Relaxed structures from a DFT study of an adlayer of OH on Mo(321)

They can include metastable forms and reference structures, such as a clean host or a free molecule. Learned potentials proposed many of the starting structures, and made any amorphous part.

A slab (H8Mo66O8), relaxed in rev-vdW-DF2 with the first 30 atoms held:
82
Lattice="9.9571 0 0 -1.9914 11.1768 0 0 0 25" pbc="T T F"
Mo 0 0 6
Mo 7.966 1.863 6
Mo 5.974 3.726 6
Mo 3.983 5.588 6
Mo 1.991 7.451 6
Mo 0 9.314 6
Mo 2.987 0.532 6.841
Mo 0.996 2.395 6.841
Mo 8.961 4.258 6.841
Mo 6.97 6.121 6.841
Mo 4.978 7.983 6.841
Mo 2.987 9.846 6.841
Mo 5.974 1.065 7.683
Mo 3.983 2.927 7.683
Mo 1.991 4.79 7.683
Mo 0 6.653 7.683
Mo 7.966 8.516 7.683
Mo 5.974 10.379 7.683
Mo 8.961 1.597 8.525
Mo 6.97 3.46 8.525
Mo 4.978 5.322 8.525
Mo 2.987 7.185 8.525
Mo 0.996 9.048 8.525
Mo -0.996 10.911 8.525
Mo 3.983 0.266 9.366
Mo 1.991 2.129 9.366
Mo 0 3.992 9.366
Mo 7.966 5.854 9.366
Mo 5.974 7.717 9.366
Mo 3.983 9.58 9.366
Mo 6.986 0.809 10.226
Mo 4.997 2.677 10.209
Mo 3.002 4.535 10.207
Mo 1.012 6.399 10.227
Mo -0.977 8.265 10.21
Mo 6.985 10.122 10.207
Mo 0.041 1.306 11.076
Mo 8.007 3.178 11.067
Mo 6.009 5.035 11.081
Mo 4.025 6.895 11.079
Mo 2.034 8.767 11.068
Mo 0.037 10.621 11.081
Mo 4.978 0.009 11.851
Mo 2.986 1.866 11.88
Mo 1.005 3.755 11.859
Mo -0.997 5.595 11.852
Mo 6.972 7.453 11.884
Mo 4.988 9.341 11.861
Mo 3.958 4.196 12.747
Mo 7.938 9.788 12.746
Mo 7.936 0.483 12.762
Mo 5.958 2.284 12.766
Mo 1.967 6.067 12.761
Mo -0.015 7.868 12.769
Mo 1.012 1.21 13.518
Mo 8.948 2.983 13.457
Mo 6.965 4.778 13.482
Mo 5.001 6.795 13.521
Mo 2.98 8.577 13.461
Mo 0.996 10.373 13.484
Mo 4.041 1.614 14.349
Mo 1.965 3.412 14.381
Mo -0.051 5.256 14.388
Mo 8.04 7.199 14.352
Mo 5.96 9.002 14.38
Mo 3.941 10.842 14.395
O 5.092 4.965 14.57
O -0.874 10.554 14.56
H 4.685 4.488 15.333
H -1.265 10.057 15.322
O 3.535 3.095 15.807
O 7.543 8.697 15.787
O 5.046 0.744 15.969
O 1.022 4.368 15.977
O -0.887 6.338 15.987
O 5.092 10.027 15.966
H 5.632 1.367 16.439
H 1.516 5.023 16.506
H 5.671 10.643 16.453
H 8.59 5.754 16.6
H 3.256 2.776 16.686
H 7.338 8.423 16.699

A slab (H8Mo66O8), relaxed in rev-vdW-DF2 with the first 30 atoms held:
82
Lattice="9.9571 0 0 -1.9914 11.1768 0 0 0 25" pbc="T T F"
Mo 0 0 6
Mo 7.966 1.863 6
Mo 5.974 3.726 6
Mo 3.983 5.588 6
Mo 1.991 7.451 6
Mo 0 9.314 6
Mo 2.987 0.532 6.841
Mo 0.996 2.395 6.841
Mo 8.961 4.258 6.841
Mo 6.97 6.121 6.841
Mo 4.978 7.983 6.841
Mo 2.987 9.846 6.841
Mo 5.974 1.065 7.683
Mo 3.983 2.927 7.683
Mo 1.991 4.79 7.683
Mo 0 6.653 7.683
Mo 7.966 8.516 7.683
Mo 5.974 10.379 7.683
Mo 8.961 1.597 8.525
Mo 6.97 3.46 8.525
Mo 4.978 5.322 8.525
Mo 2.987 7.185 8.525
Mo 0.996 9.048 8.525
Mo -0.996 10.911 8.525
Mo 3.983 0.266 9.366
Mo 1.991 2.129 9.366
Mo 0 3.992 9.366
Mo 7.966 5.854 9.366
Mo 5.974 7.717 9.366
Mo 3.983 9.58 9.366
Mo 6.985 0.813 10.213
Mo 4.993 2.67 10.22
Mo 3.003 4.537 10.224
Mo 1.014 6.402 10.21
Mo -0.978 8.261 10.213
Mo 6.986 10.128 10.206
Mo 0.04 1.325 11.095
Mo 8.006 3.168 11.111
Mo 6.014 5.023 11.076
Mo 4.018 6.892 11.062
Mo 2.028 8.762 11.062
Mo 0.041 10.633 11.063
Mo 6.959 7.47 11.839
Mo 4.988 0.018 11.868
Mo 3.007 1.883 11.855
Mo 1.005 3.739 11.869
Mo 8.957 5.604 11.864
Mo 4.97 9.32 11.859
Mo 7.945 0.41 12.748
Mo 5.934 2.332 12.774
Mo 3.939 4.22 12.778
Mo 1.973 6.072 12.756
Mo -0.009 7.919 12.751
Mo 7.958 9.727 12.752
Mo 0.992 1.055 13.483
Mo 6.965 4.943 13.5
Mo 4.98 6.711 13.451
Mo 3.004 8.58 13.459
Mo 0.997 10.435 13.456
Mo 8.982 3.039 13.6
Mo 3.913 1.517 14.376
Mo 2.004 3.446 14.37
Mo 0.038 5.293 14.382
Mo 7.96 7.137 14.385
Mo 6.011 9.022 14.36
Mo 3.983 10.877 14.375
O 9.08 1.172 14.575
O 7.018 3.12 14.574
H 8.73 0.737 15.385
H 6.675 2.748 15.413
O 5.465 10.419 15.848
O 5.366 1.098 15.859
O 1.321 4.669 15.934
O -0.701 6.528 15.905
O 2.977 2.47 15.966
O 7.009 8.122 15.98
H 1.899 5.42 16.174
H 7.607 8.72 16.468
H 3.484 3.055 16.558
H 4.984 0.804 16.706
H -1.074 6.125 16.709
H 5.205 10.06 16.716

A slab (H10Mo66O10), relaxed in rev-vdW-DF2 with the first 30 atoms held:
86
Lattice="9.9571 0 0 -1.9914 11.1768 0 0 0 25" pbc="T T F"
Mo 0 0 6
Mo 7.966 1.863 6
Mo 5.974 3.726 6
Mo 3.983 5.588 6
Mo 1.991 7.451 6
Mo 0 9.314 6
Mo 2.987 0.532 6.841
Mo 0.996 2.395 6.841
Mo 8.961 4.258 6.841
Mo 6.97 6.121 6.841
Mo 4.978 7.983 6.841
Mo 2.987 9.846 6.841
Mo 5.974 1.065 7.683
Mo 3.983 2.927 7.683
Mo 1.991 4.79 7.683
Mo 0 6.653 7.683
Mo 7.966 8.516 7.683
Mo 5.974 10.379 7.683
Mo 8.961 1.597 8.525
Mo 6.97 3.46 8.525
Mo 4.978 5.322 8.525
Mo 2.987 7.185 8.525
Mo 0.996 9.048 8.525
Mo -0.996 10.911 8.525
Mo 3.983 0.266 9.366
Mo 1.991 2.129 9.366
Mo 0 3.992 9.366
Mo 7.966 5.854 9.366
Mo 5.974 7.717 9.366
Mo 3.983 9.58 9.366
Mo 6.98 0.816 10.201
Mo 4.992 2.665 10.209
Mo 3.009 4.534 10.197
Mo 1.006 6.404 10.201
Mo -0.982 8.253 10.21
Mo 6.991 10.122 10.197
Mo 0.043 1.327 11.088
Mo 8.002 3.189 11.088
Mo 6.019 5.038 11.076
Mo 4.026 6.915 11.088
Mo 2.028 8.778 11.088
Mo 0.044 10.626 11.076
Mo 3.003 1.88 11.864
Mo 1.006 3.718 11.859
Mo 8.959 5.584 11.881
Mo 6.986 7.469 11.864
Mo 4.989 9.306 11.859
Mo 2.984 11.173 11.881
Mo 7.938 0.44 12.647
Mo 1.964 6.029 12.647
Mo 5.964 2.345 12.748
Mo 3.963 4.216 12.745
Mo -0.01 7.933 12.748
Mo 7.946 9.804 12.745
Mo 0.972 1.057 13.505
Mo 6.993 4.928 13.527
Mo 4.955 6.645 13.505
Mo 1.019 10.517 13.527
Mo 9.048 2.992 13.643
Mo 3.073 8.581 13.643
Mo 2.065 3.508 14.329
Mo 6.047 9.096 14.329
Mo 3.94 1.536 14.38
Mo 0.099 5.329 14.354
Mo 7.922 7.124 14.38
Mo 4.081 10.917 14.354
O 7.062 3.085 14.554
O 1.087 8.674 14.554
O 9.565 1.49 15.17
O 3.591 7.078 15.17
H 6.696 2.633 15.353
H 0.722 8.222 15.353
H 8.283 0.107 15.727
H 2.31 5.695 15.726
O 5.499 1.216 15.798
O 1.632 4.971 15.775
O -0.475 6.804 15.798
O 5.614 10.559 15.776
H 0.071 1.911 15.922
H 4.054 7.497 15.922
O 2.952 2.5 15.957
O 6.934 8.089 15.957
H 3.434 3.092 16.564
H 7.416 8.681 16.564
H 5.285 0.912 16.699
H -0.69 6.501 16.698

A slab (H10Mo66O10), relaxed in rev-vdW-DF2 with the first 30 atoms held:
86
Lattice="9.9571 0 0 -1.9914 11.1768 0 0 0 25" pbc="T T F"
Mo 0 0 6
Mo 7.966 1.863 6
Mo 5.974 3.726 6
Mo 3.983 5.588 6
Mo 1.991 7.451 6
Mo 0 9.314 6
Mo 2.987 0.532 6.841
Mo 0.996 2.395 6.841
Mo 8.961 4.258 6.841
Mo 6.97 6.121 6.841
Mo 4.978 7.983 6.841
Mo 2.987 9.846 6.841
Mo 5.974 1.065 7.683
Mo 3.983 2.927 7.683
Mo 1.991 4.79 7.683
Mo 0 6.653 7.683
Mo 7.966 8.516 7.683
Mo 5.974 10.379 7.683
Mo 8.961 1.597 8.525
Mo 6.97 3.46 8.525
Mo 4.978 5.322 8.525
Mo 2.987 7.185 8.525
Mo 0.996 9.048 8.525
Mo -0.996 10.911 8.525
Mo 3.983 0.266 9.366
Mo 1.991 2.129 9.366
Mo 0 3.992 9.366
Mo 7.966 5.854 9.366
Mo 5.974 7.717 9.366
Mo 3.983 9.58 9.366
Mo 6.986 0.814 10.205
Mo 4.994 2.667 10.213
Mo 3.009 4.537 10.2
Mo 1.007 6.406 10.203
Mo -0.984 8.257 10.199
Mo 6.985 10.131 10.21
Mo 0.043 1.319 11.084
Mo 8.004 3.169 11.106
Mo 6.014 5.032 11.077
Mo 4.021 6.911 11.091
Mo 2.031 8.768 11.094
Mo 0.048 10.62 11.075
Mo 3.016 1.882 11.84
Mo 6.985 7.464 11.845
Mo 4.994 0 11.878
Mo 1.004 3.721 11.861
Mo 8.957 5.603 11.864
Mo 4.99 9.311 11.865
Mo 7.971 0.415 12.734
Mo 1.958 6.001 12.664
Mo -0.008 7.921 12.75
Mo 7.957 9.737 12.742
Mo 5.96 2.33 12.754
Mo 3.954 4.196 12.752
Mo 0.987 1.049 13.478
Mo 6.964 4.936 13.516
Mo 4.969 6.643 13.512
Mo 0.994 10.505 13.52
Mo 8.999 3.049 13.607
Mo 3.064 8.597 13.66
Mo 2.03 3.461 14.347
Mo 6.023 9.046 14.346
Mo 3.915 1.526 14.369
Mo 0.057 5.31 14.361
Mo 7.922 7.123 14.374
Mo 4.009 10.868 14.373
O 9.09 1.185 14.578
O 7.017 3.102 14.565
O 1.077 8.663 14.564
O 3.574 7.108 15.081
H 2.952 6.391 15.343
H 8.719 0.707 15.359
H 6.663 2.691 15.385
H 0.731 8.242 15.384
O 5.414 1.152 15.832
O 1.569 4.897 15.82
O -0.541 6.751 15.836
O 5.555 10.49 15.83
O 3 2.525 15.982
O 6.998 8.115 15.98
H 3.591 3.152 16.444
H 7.591 8.728 16.456
H 5.045 0.889 16.695
H 1.302 4.553 16.693
H -0.895 6.477 16.702
H 5.301 10.132 16.701

A slab (H10Mo66O10), relaxed in rev-vdW-DF2 with the first 30 atoms held:
86
Lattice="9.9571 0 0 -1.9914 11.1768 0 0 0 25" pbc="T T F"
Mo 0 0 6
Mo 7.966 1.863 6
Mo 5.974 3.726 6
Mo 3.983 5.588 6
Mo 1.991 7.451 6
Mo 0 9.314 6
Mo 2.987 0.532 6.841
Mo 0.996 2.395 6.841
Mo 8.961 4.258 6.841
Mo 6.97 6.121 6.841
Mo 4.978 7.983 6.841
Mo 2.987 9.846 6.841
Mo 5.974 1.065 7.683
Mo 3.983 2.927 7.683
Mo 1.991 4.79 7.683
Mo 0 6.653 7.683
Mo 7.966 8.516 7.683
Mo 5.974 10.379 7.683
Mo 8.961 1.597 8.525
Mo 6.97 3.46 8.525
Mo 4.978 5.322 8.525
Mo 2.987 7.185 8.525
Mo 0.996 9.048 8.525
Mo -0.996 10.911 8.525
Mo 3.983 0.266 9.366
Mo 1.991 2.129 9.366
Mo 0 3.992 9.366
Mo 7.966 5.854 9.366
Mo 5.974 7.717 9.366
Mo 3.983 9.58 9.366
Mo 6.979 0.816 10.215
Mo 4.989 2.676 10.198
Mo 3.002 4.535 10.216
Mo 1.013 6.402 10.199
Mo -0.981 8.263 10.215
Mo 6.988 10.12 10.201
Mo 0.042 1.316 11.106
Mo 7.992 3.178 11.068
Mo 6.015 5.027 11.074
Mo 4.026 6.904 11.058
Mo 2.028 8.774 11.085
Mo 0.034 10.637 11.117
Mo 1.005 3.732 11.839
Mo 4.996 9.317 11.842
Mo 4.984 0.012 11.858
Mo 3.006 1.875 11.875
Mo 8.961 5.566 11.876
Mo 6.985 7.479 11.858
Mo 7.922 0.415 12.704
Mo 3.981 4.217 12.749
Mo 1.992 6.01 12.747
Mo 0.002 7.857 12.723
Mo 5.963 2.337 12.755
Mo 7.93 9.778 12.779
Mo 6.989 4.944 13.526
Mo 4.975 6.712 13.462
Mo 2.983 8.508 13.48
Mo 0.967 1.188 13.58
Mo 8.967 2.95 13.568
Mo 1.033 10.495 13.616
Mo 2.04 3.439 14.348
Mo 0.057 5.309 14.347
Mo 4.009 10.903 14.342
Mo 3.998 1.552 14.378
Mo 7.97 7.144 14.374
Mo 5.898 8.973 14.379
O 7.045 3.105 14.555
O 1.127 8.622 14.568
O -0.943 10.501 14.564
O 9.6 1.731 15.241
H 0.749 8.149 15.35
H 6.725 2.616 15.352
H -1.269 10.282 15.46
O 5.579 1.228 15.803
O -0.425 6.763 15.817
H 0.034 2.322 15.918
O 7.289 8.467 15.887
O 3.22 2.685 15.958
O 0.974 4.317 15.965
O 5.032 10.037 15.971
H 3.877 3.317 16.306
H 5.65 10.67 16.389
H 1.485 4.86 16.593
H 5.291 0.919 16.681
H -0.689 6.459 16.704
H 6.846 8.153 16.696

A slab (H10Mo66O10), relaxed in rev-vdW-DF2 with the first 30 atoms held:
86
Lattice="9.9571 0 0 -1.9914 11.1768 0 0 0 25" pbc="T T F"
Mo 0 0 6
Mo 7.966 1.863 6
Mo 5.974 3.726 6
Mo 3.983 5.588 6
Mo 1.991 7.451 6
Mo 0 9.314 6
Mo 2.987 0.532 6.841
Mo 0.996 2.395 6.841
Mo 8.961 4.258 6.841
Mo 6.97 6.121 6.841
Mo 4.978 7.983 6.841
Mo 2.987 9.846 6.841
Mo 5.974 1.065 7.683
Mo 3.983 2.927 7.683
Mo 1.991 4.79 7.683
Mo 0 6.653 7.683
Mo 7.966 8.516 7.683
Mo 5.974 10.379 7.683
Mo 8.961 1.597 8.525
Mo 6.97 3.46 8.525
Mo 4.978 5.322 8.525
Mo 2.987 7.185 8.525
Mo 0.996 9.048 8.525
Mo -0.996 10.911 8.525
Mo 3.983 0.266 9.366
Mo 1.991 2.129 9.366
Mo 0 3.992 9.366
Mo 7.966 5.854 9.366
Mo 5.974 7.717 9.366
Mo 3.983 9.58 9.366
Mo 6.98 0.815 10.211
Mo 4.997 2.676 10.205
Mo 3.008 4.535 10.208
Mo 1.012 6.405 10.201
Mo -0.986 8.265 10.208
Mo 6.986 10.121 10.207
Mo 0.043 1.303 11.07
Mo 7.998 3.176 11.074
Mo 6.011 5.037 11.081
Mo 4.023 6.914 11.091
Mo 2.033 8.773 11.098
Mo 0.044 10.619 11.098
Mo 1.001 3.74 11.831
Mo 4.996 0.008 11.854
Mo 3.002 1.873 11.864
Mo 8.952 5.578 11.872
Mo 6.994 7.478 11.862
Mo 5.002 9.314 11.854
Mo 7.948 0.43 12.725
Mo 3.957 4.192 12.749
Mo 1.954 5.985 12.715
Mo -0.011 7.864 12.724
Mo 5.962 2.331 12.753
Mo 7.945 9.786 12.787
Mo 0.959 1.223 13.491
Mo 8.961 2.915 13.488
Mo 6.968 4.944 13.538
Mo 4.991 6.65 13.516
Mo 3.028 8.582 13.607
Mo 1.035 10.482 13.589
Mo 0.071 5.307 14.346
Mo 3.982 1.536 14.372
Mo 1.989 3.404 14.385
Mo 7.962 7.145 14.375
Mo 5.952 9.014 14.362
Mo 4.023 10.897 14.351
O 1.086 8.613 14.537
O 7.08 3.109 14.58
O -0.929 10.581 14.579
O 3.598 7.158 15.089
H 6.68 2.625 15.343
H 2.978 6.421 15.285
H 0.732 8.135 15.332
H -1.217 10.264 15.457
O 5.555 1.224 15.81
O -0.426 6.791 15.784
O 7.301 8.464 15.899
O 3.052 2.503 15.981
O 1.216 4.552 15.971
O 5.057 10.04 15.974
H 5.642 10.67 16.435
H 3.579 3.144 16.495
H 0.781 3.993 16.64
H 5.258 0.91 16.684
H -0.62 6.544 16.706
H 6.814 8.148 16.682

A slab (H12Mo66O12), relaxed in rev-vdW-DF2 with the first 30 atoms held:
90
Lattice="9.9571 0 0 -1.9914 11.1768 0 0 0 25" pbc="T T F"
Mo 0 0 6
Mo 7.966 1.863 6
Mo 5.974 3.726 6
Mo 3.983 5.588 6
Mo 1.991 7.451 6
Mo 0 9.314 6
Mo 2.987 0.532 6.841
Mo 0.996 2.395 6.841
Mo 8.961 4.258 6.841
Mo 6.97 6.121 6.841
Mo 4.978 7.983 6.841
Mo 2.987 9.846 6.841
Mo 5.974 1.065 7.683
Mo 3.983 2.927 7.683
Mo 1.991 4.79 7.683
Mo 0 6.653 7.683
Mo 7.966 8.516 7.683
Mo 5.974 10.379 7.683
Mo 8.961 1.597 8.525
Mo 6.97 3.46 8.525
Mo 4.978 5.322 8.525
Mo 2.987 7.185 8.525
Mo 0.996 9.048 8.525
Mo -0.996 10.911 8.525
Mo 3.983 0.266 9.366
Mo 1.991 2.129 9.366
Mo 0 3.992 9.366
Mo 7.966 5.854 9.366
Mo 5.974 7.717 9.366
Mo 3.983 9.58 9.366
Mo 6.978 0.814 10.204
Mo 4.99 2.678 10.208
Mo 3.006 4.535 10.193
Mo 1.004 6.403 10.204
Mo -0.984 8.267 10.208
Mo 6.989 10.123 10.194
Mo 0.044 1.317 11.097
Mo 7.996 3.191 11.072
Mo 6.013 5.046 11.105
Mo 4.027 6.905 11.097
Mo 2.022 8.779 11.072
Mo 0.039 10.634 11.105
Mo 1.023 3.728 11.83
Mo 5.005 9.316 11.83
Mo 3.013 1.873 11.868
Mo -0.987 5.578 11.857
Mo 6.995 7.462 11.869
Mo 2.996 11.166 11.857
Mo 7.939 0.417 12.684
Mo 5.984 2.271 12.735
Mo 1.964 6.005 12.683
Mo 0.01 7.859 12.734
Mo 3.979 4.195 12.762
Mo 7.961 9.784 12.764
Mo 0.968 1.196 13.581
Mo 8.962 2.959 13.573
Mo 7.009 4.917 13.615
Mo 4.95 6.784 13.58
Mo 2.988 8.548 13.573
Mo 1.035 10.505 13.615
Mo 2.001 3.428 14.328
Mo 0.032 5.288 14.345
Mo 5.984 9.016 14.328
Mo 4.015 10.876 14.345
Mo 4.031 1.558 14.37
Mo 8.012 7.145 14.37
O 7.047 3.035 14.549
O 5.043 4.921 14.547
O 1.072 8.624 14.548
O -0.931 10.51 14.548
O 9.566 1.714 15.236
O 3.593 7.305 15.237
H 6.767 2.568 15.373
H 4.688 4.582 15.4
H 0.79 8.155 15.37
H -1.284 10.176 15.403
O 5.573 1.147 15.836
O 3.462 3.031 15.833
O -0.399 6.738 15.835
O 7.44 8.613 15.836
H -0.019 2.308 15.918
H 3.967 7.9 15.918
O 1.014 4.332 15.979
O 4.995 9.918 15.98
H 1.568 4.962 16.481
H 5.548 10.546 16.485
H 5.298 0.806 16.707
H 3.061 2.777 16.684
H -0.673 6.399 16.706
H 7.036 8.354 16.684

A slab (H12Mo66O12), relaxed in rev-vdW-DF2 with the first 30 atoms held:
90
Lattice="9.9571 0 0 -1.9914 11.1768 0 0 0 25" pbc="T T F"
Mo 0 0 6
Mo 7.966 1.863 6
Mo 5.974 3.726 6
Mo 3.983 5.588 6
Mo 1.991 7.451 6
Mo 0 9.314 6
Mo 2.987 0.532 6.841
Mo 0.996 2.395 6.841
Mo 8.961 4.258 6.841
Mo 6.97 6.121 6.841
Mo 4.978 7.983 6.841
Mo 2.987 9.846 6.841
Mo 5.974 1.065 7.683
Mo 3.983 2.927 7.683
Mo 1.991 4.79 7.683
Mo 0 6.653 7.683
Mo 7.966 8.516 7.683
Mo 5.974 10.379 7.683
Mo 8.961 1.597 8.525
Mo 6.97 3.46 8.525
Mo 4.978 5.322 8.525
Mo 2.987 7.185 8.525
Mo 0.996 9.048 8.525
Mo -0.996 10.911 8.525
Mo 3.983 0.266 9.366
Mo 1.991 2.129 9.366
Mo 0 3.992 9.366
Mo 7.966 5.854 9.366
Mo 5.974 7.717 9.366
Mo 3.983 9.58 9.366
Mo 6.979 0.821 10.202
Mo 4.994 2.679 10.213
Mo 3.005 4.527 10.191
Mo 1.004 6.409 10.203
Mo -0.98 8.267 10.213
Mo 6.989 10.115 10.19
Mo 0.039 1.313 11.092
Mo 8.003 3.194 11.088
Mo 6.016 5.038 11.101
Mo 4.021 6.902 11.093
Mo 2.029 8.782 11.089
Mo 0.043 10.626 11.101
Mo 1.02 3.731 11.834
Mo 5.004 9.319 11.834
Mo 3.006 1.872 11.873
Mo -0.985 5.582 11.855
Mo 6.988 7.461 11.872
Mo 2.998 11.171 11.855
Mo 7.949 0.428 12.643
Mo 1.973 6.016 12.646
Mo 5.98 2.276 12.731
Mo 0.006 7.863 12.73
Mo 3.956 4.177 12.792
Mo 7.941 9.766 12.791
Mo 0.946 1.153 13.517
Mo 4.929 6.742 13.518
Mo 9.007 2.994 13.617
Mo 7.024 4.907 13.609
Mo 3.035 8.585 13.618
Mo 1.052 10.495 13.609
Mo 2.015 3.456 14.333
Mo 6.002 9.049 14.331
Mo 3.958 1.507 14.381
Mo 0.067 5.319 14.355
Mo 7.94 7.096 14.38
Mo 4.053 10.91 14.355
O 7.062 3.026 14.538
O 1.089 8.613 14.537
O 5.071 4.927 14.587
O -0.902 10.516 14.586
O 9.531 1.567 15.213
O 3.556 7.158 15.212
H 6.721 2.561 15.344
H 0.75 8.151 15.345
H 4.797 4.978 15.521
H -1.181 10.57 15.519
H 8.198 0.087 15.765
O 5.53 1.232 15.815
O 1.564 4.909 15.809
H 2.207 5.659 15.783
O -0.444 6.819 15.815
O 5.563 10.513 15.799
H 0.003 2.068 15.935
H 3.986 7.657 15.934
O 2.923 2.448 15.953
O 6.91 8.042 15.953
H 3.329 2.997 16.649
H 7.325 8.59 16.645
H 5.318 0.901 16.707
H -0.653 6.482 16.705

A slab (H12Mo66O12), relaxed in rev-vdW-DF2 with the first 30 atoms held:
90
Lattice="9.9571 0 0 -1.9914 11.1768 0 0 0 25" pbc="T T F"
Mo 0 0 6
Mo 7.966 1.863 6
Mo 5.974 3.726 6
Mo 3.983 5.588 6
Mo 1.991 7.451 6
Mo 0 9.314 6
Mo 2.987 0.532 6.841
Mo 0.996 2.395 6.841
Mo 8.961 4.258 6.841
Mo 6.97 6.121 6.841
Mo 4.978 7.983 6.841
Mo 2.987 9.846 6.841
Mo 5.974 1.065 7.683
Mo 3.983 2.927 7.683
Mo 1.991 4.79 7.683
Mo 0 6.653 7.683
Mo 7.966 8.516 7.683
Mo 5.974 10.379 7.683
Mo 8.961 1.597 8.525
Mo 6.97 3.46 8.525
Mo 4.978 5.322 8.525
Mo 2.987 7.185 8.525
Mo 0.996 9.048 8.525
Mo -0.996 10.911 8.525
Mo 3.983 0.266 9.366
Mo 1.991 2.129 9.366
Mo 0 3.992 9.366
Mo 7.966 5.854 9.366
Mo 5.974 7.717 9.366
Mo 3.983 9.58 9.366
Mo 6.98 0.816 10.218
Mo 5.003 2.675 10.197
Mo 3.011 4.533 10.189
Mo 1.004 6.411 10.193
Mo -0.987 8.267 10.211
Mo 6.981 10.125 10.192
Mo 0.034 1.321 11.101
Mo 8 3.193 11.089
Mo 6.02 5.051 11.111
Mo 4.029 6.917 11.079
Mo 2.031 8.788 11.075
Mo 0.039 10.63 11.093
Mo 1.018 3.733 11.832
Mo 4.991 0.007 11.851
Mo 3.006 1.866 11.868
Mo -0.985 5.573 11.866
Mo 6.993 7.469 11.863
Mo 5.002 9.303 11.852
Mo 1.983 6.025 12.635
Mo 7.928 0.418 12.692
Mo 3.951 4.198 12.709
Mo -0.005 7.875 12.739
Mo 5.964 2.321 12.761
Mo 7.951 9.792 12.764
Mo 0.954 1.166 13.529
Mo 9.038 3.014 13.621
Mo 7.009 4.903 13.572
Mo 4.977 6.713 13.64
Mo 3.008 8.552 13.586
Mo 1.037 10.498 13.599
Mo 2.113 3.508 14.312
Mo 0.13 5.319 14.345
Mo 8.028 7.182 14.337
Mo 3.977 1.516 14.384
Mo 5.955 9.023 14.352
Mo 4.004 10.878 14.358
O 7.08 3.026 14.537
O 1.081 8.629 14.541
O -0.922 10.505 14.54
O 9.649 1.692 15.223
O 5.779 5.505 15.244
O 3.446 7.152 15.182
H 6.769 2.6 15.371
H 5.156 4.774 15.443
H 0.776 8.167 15.359
H -1.262 10.249 15.423
H 2.287 5.698 15.735
O 5.544 1.198 15.833
O 1.644 4.942 15.782
O -0.435 6.748 15.804
O 7.396 8.573 15.832
H 0.172 2.179 15.922
H 3.837 7.631 15.94
O 2.952 2.462 15.96
O 5.019 9.974 15.994
H 5.591 10.602 16.476
H 3.386 3.027 16.626
H 5.246 0.866 16.7
H -0.642 6.435 16.703
H 7.002 8.252 16.664

A slab (H14Mo66O14), relaxed in rev-vdW-DF2 with the first 30 atoms held:
94
Lattice="9.9571 0 0 -1.9914 11.1768 0 0 0 25" pbc="T T F"
Mo 0 0 6
Mo 7.966 1.863 6
Mo 5.974 3.726 6
Mo 3.983 5.588 6
Mo 1.991 7.451 6
Mo 0 9.314 6
Mo 2.987 0.532 6.841
Mo 0.996 2.395 6.841
Mo 8.961 4.258 6.841
Mo 6.97 6.121 6.841
Mo 4.978 7.983 6.841
Mo 2.987 9.846 6.841
Mo 5.974 1.065 7.683
Mo 3.983 2.927 7.683
Mo 1.991 4.79 7.683
Mo 0 6.653 7.683
Mo 7.966 8.516 7.683
Mo 5.974 10.379 7.683
Mo 8.961 1.597 8.525
Mo 6.97 3.46 8.525
Mo 4.978 5.322 8.525
Mo 2.987 7.185 8.525
Mo 0.996 9.048 8.525
Mo -0.996 10.911 8.525
Mo 3.983 0.266 9.366
Mo 1.991 2.129 9.366
Mo 0 3.992 9.366
Mo 7.966 5.854 9.366
Mo 5.974 7.717 9.366
Mo 3.983 9.58 9.366
Mo 6.986 0.81 10.198
Mo 4.987 2.666 10.196
Mo 3.002 4.529 10.195
Mo 1.002 6.395 10.193
Mo -0.983 8.259 10.202
Mo 6.975 10.128 10.195
Mo 0.038 1.319 11.117
Mo 8.005 3.169 11.085
Mo 6.022 5.038 11.093
Mo 4.024 6.894 11.089
Mo 2.02 8.767 11.101
Mo 0.03 10.623 11.084
Mo 7.004 7.462 11.842
Mo 5.009 9.308 11.835
Mo 4.989 0.004 11.864
Mo 3.027 1.835 11.875
Mo 1.015 3.735 11.862
Mo -0.955 5.571 11.879
Mo 6.001 2.279 12.704
Mo 4.007 4.11 12.732
Mo 2.011 6.006 12.707
Mo 0.03 7.841 12.746
Mo 7.978 9.725 12.707
Mo 7.973 0.383 12.774
Mo 0.961 1.174 13.568
Mo 6.929 4.912 13.572
Mo 4.966 6.759 13.595
Mo 2.926 8.599 13.551
Mo 9.01 3.022 13.72
Mo 1.036 10.468 13.73
Mo 2.041 3.444 14.333
Mo 4.026 10.86 14.314
Mo 3.944 1.55 14.379
Mo -0.073 5.291 14.371
Mo 7.931 7.159 14.36
Mo 5.883 8.96 14.36
O 6.997 3.034 14.491
O 3.039 6.758 14.521
O -0.985 10.462 14.5
O 8.992 1.13 14.622
O 5.009 4.896 14.563
O 1.014 8.557 14.576
H 6.595 2.489 15.246
H 2.631 6.257 15.29
H -1.397 9.973 15.272
H 4.685 4.465 15.389
H 0.724 8.167 15.433
H 8.827 0.976 15.572
O 5.686 1.266 15.708
O 1.614 5.017 15.721
O 3.316 0.001 15.793
O 9.256 3.736 15.797
O 7.471 8.745 15.776
O 3.47 3.015 15.865
O -0.587 6.731 15.874
O 4.981 9.937 16.025
H 8.35 3.913 16.119
H 2.425 0.186 16.152
H 4.333 9.368 16.478
H 5.371 0.963 16.582
H 1.211 4.716 16.559
H 3.105 2.723 16.72
H -0.95 6.397 16.714
H 7.137 8.627 16.684
